Relaxed crystal structures

Sr3MgSiP4 (C2), relaxed in r2SCAN:
{"group": "C2", "cell": {"a": 13.147, "b": 10.305, "c": 6.739, "beta": 91.23}, "sites": [["Sr", "4c", 0.1205, 0.1308, 0.2842], ["Sr", "4c", 0.8763, 0.8661, 0.1957], ["Sr", "2a", 0, 0.4077, 0], ["Sr", "2b", 0, 0.5996, 0.5], ["Si", "4c", 0.2976, 0.1218, 0.8356], ["Mg", "4c", 0.2073, 0.3742, 0.6726], ["P", "4c", 0.1235, 0.1628, 0.7836], ["P", "4c", 0.388, 0.3052, 0.7345], ["P", "4c", 0.3351, 0.0859, 0.1594], ["P", "4c", 0.3402, 0.9313, 0.6834]]}

Sr3BeSiP4 (C2), relaxed in r2SCAN:
{"group": "C2", "cell": {"a": 12.934, "b": 9.92, "c": 6.575, "beta": 93.67}, "sites": [["Sr", "4c", 0.131, 0.13, 0.3127], ["Sr", "4c", 0.8745, 0.8728, 0.1876], ["Sr", "2a", 0, 0.3996, 0], ["Sr", "2b", 0, 0.6017, 0.5], ["Si", "4c", 0.2954, 0.1242, 0.8211], ["Be", "4c", 0.2067, 0.3841, 0.6834], ["P", "4c", 0.1246, 0.186, 0.7743], ["P", "4c", 0.3764, 0.317, 0.7224], ["P", "4c", 0.3355, 0.0757, 0.1532], ["P", "4c", 0.3337, 0.9326, 0.6495]]}

Sr3ScAlP4 (C2), relaxed in r2SCAN:
{"group": "C2", "cell": {"a": 13.273, "b": 10.39, "c": 6.892, "beta": 91.03}, "sites": [["Sr", "4c", 0.1153, 0.131, 0.2752], ["Sr", "4c", 0.8754, 0.8659, 0.1919], ["Sr", "2a", 0, 0.4124, 0], ["Sr", "2b", 0, 0.6033, 0.5], ["Al", "4c", 0.2973, 0.121, 0.8392], ["Sc", "4c", 0.2061, 0.3697, 0.6663], ["P", "4c", 0.1182, 0.1651, 0.7853], ["P", "4c", 0.3894, 0.3165, 0.7318], ["P", "4c", 0.3356, 0.0821, 0.1736], ["P", "4c", 0.3426, 0.9234, 0.6818]]}

Sr2MgP2 (Pnma), relaxed in r2SCAN:
{"group": "Pnma", "cell": {"a": 7.525, "b": 4.351, "c": 16.665}, "sites": [["Sr", "4c", 0.784, 0.75, 0.9508], ["Sr", "4c", 0.4512, 0.75, 0.7867], ["Mg", "4c", 0.1004, 0.25, 0.8439], ["P", "4c", 0.7497, 0.25, 0.8084], ["P", "4c", 0.183, 0.75, 0.9174]]}
